Relaxed surfaces of NiCuSb2 (P-3m1)

Miller indices refer to the conventional cell with roughly a = 4.1 Å, c = 5.1 Å. A slab's termination, or an adsorbate's site, needn't be the most stable one. Unless it was free, the lattice is the bulk crystal's, which may come from another functional.

A (10-10) slab with H added as an adsorbate (Cu6HNi6Sb12), relaxed in RPBE with the first 16 atoms held:
25
Lattice="4.1436 5.2044 0 -4.1436 5.2044 0 0 0 23.8491" pbc="T T F"
Sb 0 3.955 6.06
Sb 0 9.159 6.06
Cu -2.072 7.706 7.124
Cu 2.072 7.706 7.124
Ni -2.072 5.038 7.226
Ni 2.072 5.038 7.226
Sb 0 1.125 8.115
Sb 0 6.329 8.115
Sb -2.072 3.977 9.601
Sb 2.072 3.977 9.601
Ni 0 0 10.675
Cu 0 2.602 10.675
Ni 0 5.204 10.675
Cu 0 7.807 10.675
Sb -2.072 6.432 11.748
Sb 2.072 6.432 11.748
Sb 0.04 4.088 13.176
Sb -0.04 9.292 13.176
Ni 2.072 5.414 14.116
Cu 2.072 2.664 14.227
Ni -2.072 5.29 14.186
Cu -2.072 2.747 14.35
Sb -0.005 1.255 15.314
H -2.072 4.201 15.312
Sb 0.005 6.459 15.314

A (10-10) slab with H added as an adsorbate (Cu6HNi6Sb12), relaxed in RPBE with the first 16 atoms held:
25
Lattice="4.1436 5.2044 0 -4.1436 5.2044 0 0 0 23.8491" pbc="T T F"
Sb 0 3.955 6.06
Sb 0 9.159 6.06
Cu -2.072 7.706 7.124
Cu 2.072 7.706 7.124
Ni -2.072 5.038 7.226
Ni 2.072 5.038 7.226
Sb 0 1.125 8.115
Sb 0 6.329 8.115
Sb -2.072 3.977 9.601
Sb 2.072 3.977 9.601
Ni 0 0 10.675
Cu 0 2.602 10.675
Ni 0 5.204 10.675
Cu 0 7.807 10.675
Sb -2.072 6.432 11.748
Sb 2.072 6.432 11.748
Sb 0 4.013 13.224
Sb 0 9.311 13.152
Ni -2.075 5.32 14.1
Ni 2.075 5.32 14.1
Cu -2.072 2.665 14.279
Cu 2.072 2.665 14.279
Sb 0 1.178 15.291
Sb 0 6.425 15.293
H 0 5.75 16.898

A (10-10) slab with CO added as an adsorbate (CCu6Ni6OSb12), relaxed in RPBE with the first 16 atoms held:
26
Lattice="4.1436 5.2044 0 -4.1436 5.2044 0 0 0 23.8491" pbc="T T F"
Sb 0 3.955 6.06
Sb 0 9.159 6.06
Cu -2.072 7.706 7.124
Cu 2.072 7.706 7.124
Ni -2.072 5.038 7.226
Ni 2.072 5.038 7.226
Sb 0 1.125 8.115
Sb 0 6.329 8.115
Sb -2.072 3.977 9.601
Sb 2.072 3.977 9.601
Ni 0 0 10.675
Cu 0 2.602 10.675
Ni 0 5.204 10.675
Cu 0 7.807 10.675
Sb -2.072 6.432 11.748
Sb 2.072 6.432 11.748
Sb 0.024 4.113 13.186
Sb -0.024 9.317 13.186
Cu -2.072 2.699 14.035
Ni 2.072 5.375 14.13
Cu 2.072 2.627 14.16
Ni -2.072 5.227 14.49
Sb -0.081 1.381 15.298
Sb 0.081 6.585 15.298
C -2.072 4.593 16.16
O -2.072 4.223 17.262

A (10-10) slab with CO added as an adsorbate (CCu6Ni6OSb12), relaxed in RPBE with the first 16 atoms held:
26
Lattice="4.1436 5.2044 0 -4.1436 5.2044 0 0 0 23.8491" pbc="T T F"
Sb 0 3.955 6.06
Sb 0 9.159 6.06
Cu -2.072 7.706 7.124
Cu 2.072 7.706 7.124
Ni -2.072 5.038 7.226
Ni 2.072 5.038 7.226
Sb 0 1.125 8.115
Sb 0 6.329 8.115
Sb -2.072 3.977 9.601
Sb 2.072 3.977 9.601
Ni 0 0 10.675
Cu 0 2.602 10.675
Ni 0 5.204 10.675
Cu 0 7.807 10.675
Sb -2.072 6.432 11.748
Sb 2.072 6.432 11.748
Sb 0.008 4.077 13.239
Sb -0.007 9.281 13.239
Ni 2.072 5.407 14.088
Ni -2.072 5.496 14.129
Cu -2.072 2.744 14.254
Cu 2.072 2.913 14.89
Sb -0.035 1.204 15.302
Sb 0.035 6.408 15.302
C 2.072 3.458 16.716
O 2.072 3.729 17.835
